Relaxed structures: P63/mmc BaAgSb(0001) on P63/mmc MoTe2(0001)

4 cells of BaAgSb(0001) on 7 of MoTe2(0001), with [2-1-10] along [5-4-10]; the film is strained by −3.2% and −3.2% in the plane and +2.9% along its normal. The learned potential PET-MAD placed the film on the substrate, for up to three pairs of terminations. DFT then relaxed up to 6 Å on each side of the interface, with the rest of the substrate held and the rest of the film rigid, and the same atoms of each slab alone.

The interface (20 Ag, 20 Ba, 28 Mo, 20 Sb and 56 Te atoms), relaxed in r2SCAN+rVV10:
144
Lattice="-1.7729 9.2123 0 -7.0916 -6.1415 0 0 0 64" pbc="T T F"
Te -7.097 -2.047 6.579
Te -3.551 -2.047 6.579
Te -5.324 1.024 6.579
Te -1.778 1.024 6.579
Te -7.097 4.094 6.579
Te -3.551 4.094 6.579
Te -1.778 7.165 6.579
Mo -7.099 -4.094 8.369
Mo -5.326 -1.023 8.369
Mo -1.78 -1.023 8.369
Mo -7.099 2.048 8.369
Mo -3.553 2.048 8.369
Mo -5.326 5.119 8.369
Mo -1.78 5.119 8.369
Te -7.098 -2.047 10.163
Te -3.552 -2.047 10.163
Te -5.325 1.023 10.163
Te -1.779 1.023 10.163
Te -7.098 4.094 10.163
Te -3.552 4.094 10.163
Te -1.779 7.165 10.163
Te -7.092 -4.094 13.641
Te -5.319 -1.024 13.641
Te -1.773 -1.024 13.641
Te -7.092 2.047 13.641
Te -3.546 2.047 13.641
Te -5.319 5.118 13.641
Te -1.773 5.118 13.641
Mo -7.092 -2.047 15.436
Mo -3.546 -2.047 15.436
Mo -5.319 1.024 15.436
Mo -1.773 1.024 15.436
Mo -7.092 4.094 15.436
Mo -3.546 4.094 15.436
Mo -1.773 7.165 15.436
Te -7.092 -4.094 17.231
Te -5.319 -1.024 17.231
Te -1.773 -1.024 17.231
Te -7.092 2.047 17.231
Te -3.546 2.047 17.231
Te -5.319 5.118 17.231
Te -1.773 5.118 17.231
Te -7.092 -2.047 20.76
Te -3.546 -2.047 20.76
Te -5.319 1.024 20.76
Te -1.773 1.024 20.76
Te -7.092 4.094 20.76
Te -3.546 4.094 20.76
Te -1.773 7.165 20.76
Mo -7.092 -4.094 22.556
Mo -5.319 -1.024 22.556
Mo -1.773 -1.024 22.556
Mo -7.092 2.047 22.556
Mo -3.546 2.047 22.556
Mo -5.319 5.118 22.556
Mo -1.773 5.118 22.556
Te -7.092 -2.047 24.351
Te -3.546 -2.047 24.351
Te -5.319 1.024 24.351
Te -1.773 1.024 24.351
Te -7.092 4.094 24.351
Te -3.546 4.094 24.351
Te -1.773 7.165 24.351
Te -7.092 -4.084 27.835
Te -5.287 -1.003 27.83
Te -1.753 -1.013 27.801
Te -7.085 2.066 27.835
Te -3.542 2.063 27.815
Te -5.302 5.115 27.824
Te -1.78 5.141 27.82
Mo -3.487 -2.052 29.611
Mo -7.097 -2.008 29.6
Mo -1.802 1.007 29.618
Mo -5.294 1.06 29.626
Mo -7.073 4.113 29.629
Mo -3.534 4.088 29.633
Mo -1.785 7.183 29.625
Te -5.269 -1.037 31.343
Te -7.13 -4.056 31.351
Te -1.758 -1.01 31.441
Te -7.093 2.063 31.408
Te -3.537 2.054 31.442
Te -5.286 5.134 31.412
Te -1.768 5.139 31.413
Ba -5.573 -4.804 34.345
Ba -6.635 -0.11 34.367
Ag -1.386 0.872 36.3
Sb -7.553 -2.742 36.38
Ag -2.26 5.474 36.358
Ag -4.853 -2.2 36.514
Sb -8.461 1.889 36.453
Sb -4.003 0.337 36.556
Ag -5.738 2.405 36.573
Sb -4.877 4.949 36.632
Ba -5.807 -4.765 38.845
Ba -2.202 -1.675 38.817
Ba -6.686 -0.177 38.839
Ba -3.067 2.909 38.807
Ag -7.543 -2.707 41.238
Sb -4.883 -2.196 41.238
Ag -3.997 0.363 41.238
Sb -1.338 0.875 41.238
Ag -8.429 1.899 41.238
Sb -5.77 2.411 41.238
Ag -4.883 4.969 41.238
Sb -2.224 5.481 41.238
Ba -5.77 -4.755 43.608
Ba -2.224 -1.684 43.608
Ba -6.656 -0.148 43.608
Ba -3.111 2.922 43.608
Sb -7.543 -2.707 45.977
Ag -4.883 -2.196 45.977
Sb -3.997 0.363 45.977
Ag -1.338 0.875 45.977
Sb -8.429 1.899 45.977
Ag -5.77 2.411 45.977
Sb -4.883 4.969 45.977
Ag -2.224 5.481 45.977
Ba -5.77 -4.755 48.346
Ba -2.224 -1.684 48.346
Ba -6.656 -0.148 48.346
Ba -3.111 2.922 48.346
Ag -7.543 -2.707 50.715
Sb -4.883 -2.196 50.715
Ag -3.997 0.363 50.715
Sb -1.338 0.875 50.715
Ag -8.429 1.899 50.715
Sb -5.77 2.411 50.715
Ag -4.883 4.969 50.715
Sb -2.224 5.481 50.715
Ba -5.72 -4.747 53.097
Ba -2.27 -1.695 53.072
Ba -6.606 -0.141 53.097
Ba -3.156 2.912 53.072
Sb -7.538 -2.706 55.266
Ag -1.303 0.882 55.298
Sb -8.425 1.9 55.266
Ag -2.189 5.488 55.298
Ag -4.935 -2.212 55.601
Ag -5.821 2.395 55.601
Sb -4.008 0.357 55.652
Sb -4.895 4.963 55.652
Ba -2.03 -1.648 57.468
Ba -2.916 2.958 57.468

The strained slab of P63/mmc BaAgSb(0001) alone (20 Ag, 20 Ba and 20 Sb atoms), relaxed in r2SCAN+rVV10:
60
Lattice="-1.7729 9.2123 0 -7.0916 -6.1415 0 0 0 36" pbc="T T F"
Ba -5.591 -4.728 6.524
Ba -6.478 -0.122 6.524
Sb -7.577 -2.723 8.298
Sb -8.464 1.884 8.298
Ag -1.384 0.859 8.373
Ag -2.271 5.465 8.373
Ag -4.868 -2.198 8.651
Sb -3.994 0.358 8.701
Ag -5.755 2.409 8.651
Sb -4.881 4.964 8.701
Ba -5.816 -4.765 10.904
Ba -2.188 -1.683 10.872
Ba -6.702 -0.159 10.904
Ba -3.074 2.923 10.872
Ag -7.55 -2.71 13.261
Sb -4.891 -2.199 13.261
Ag -4.005 0.36 13.261
Sb -1.345 0.872 13.261
Ag -8.437 1.896 13.261
Sb -5.777 2.408 13.261
Ag -4.891 4.967 13.261
Sb -2.232 5.478 13.261
Ba -5.777 -4.758 15.63
Ba -2.232 -1.687 15.63
Ba -6.664 -0.151 15.63
Ba -3.118 2.919 15.63
Sb -7.55 -2.71 18
Ag -4.891 -2.199 18
Sb -4.005 0.36 18
Ag -1.345 0.872 18
Sb -8.437 1.896 18
Ag -5.777 2.408 18
Sb -4.891 4.967 18
Ag -2.232 5.478 18
Ba -5.777 -4.758 20.369
Ba -2.232 -1.687 20.369
Ba -6.664 -0.151 20.369
Ba -3.118 2.919 20.369
Ag -7.55 -2.71 22.738
Sb -4.891 -2.199 22.738
Ag -4.005 0.36 22.738
Sb -1.345 0.872 22.738
Ag -8.437 1.896 22.738
Sb -5.777 2.408 22.738
Ag -4.891 4.967 22.738
Sb -2.232 5.478 22.738
Ba -5.727 -4.75 25.12
Ba -2.277 -1.698 25.095
Ba -6.614 -0.144 25.12
Ba -3.164 2.909 25.095
Sb -7.546 -2.709 27.289
Ag -1.31 0.879 27.321
Sb -8.432 1.897 27.289
Ag -2.197 5.485 27.321
Ag -4.942 -2.215 27.624
Ag -5.829 2.392 27.624
Sb -4.016 0.354 27.675
Sb -4.902 4.96 27.675
Ba -2.037 -1.651 29.491
Ba -2.923 2.955 29.491
